Relaxed crystal structures

CuRhTe2 (P-3m1), relaxed in r2SCAN+rVV10:
{"group": "P-3m1", "cell": {"a": 4.155, "c": 5.377}, "sites": [["Rh", "1a", 0, 0, 0], ["Cu", "1b", 0, 0, 0.5], ["Te", "2d", "1/3", "2/3", 0.2361]]}

CuTe (F-43m), relaxed in PBE:
{"group": "F-43m", "cell": {"a": 5.896}, "sites": [["Cu", "4a", 0, 0, 0], ["Te", "4c", 0.25, 0.25, 0.25]]}

Cu2Te3 (P-3m1), relaxed in r2SCAN+rVV10:
{"group": "P-3m1", "cell": {"a": 3.915, "c": 8.76}, "sites": [["Te", "1a", 0, 0, 0], ["Cu", "2d", "1/3", "2/3", 0.5738], ["Te", "2d", "1/3", "2/3", 0.2776]]}

CuTe (P63/mmc), relaxed in r2SCAN+rVV10:
{"group": "P6_3/mmc", "cell": {"a": 4.187, "c": 5.317}, "sites": [["Cu", "2a", 0, 0, 0], ["Te", "2c", "1/3", "2/3", 0.25]]}

CuTeSe (Pmn21), relaxed in r2SCAN+rVV10:
{"group": "Pmn2_1", "cell": {"a": 3.84, "b": 5.277, "c": 6.454}, "sites": [["Cu", "2a", 0, 0.7236, 0.997], ["Te", "2a", 0, 0.9427, 0.3733], ["Se", "2a", 0, 0.5604, 0.6141]]}
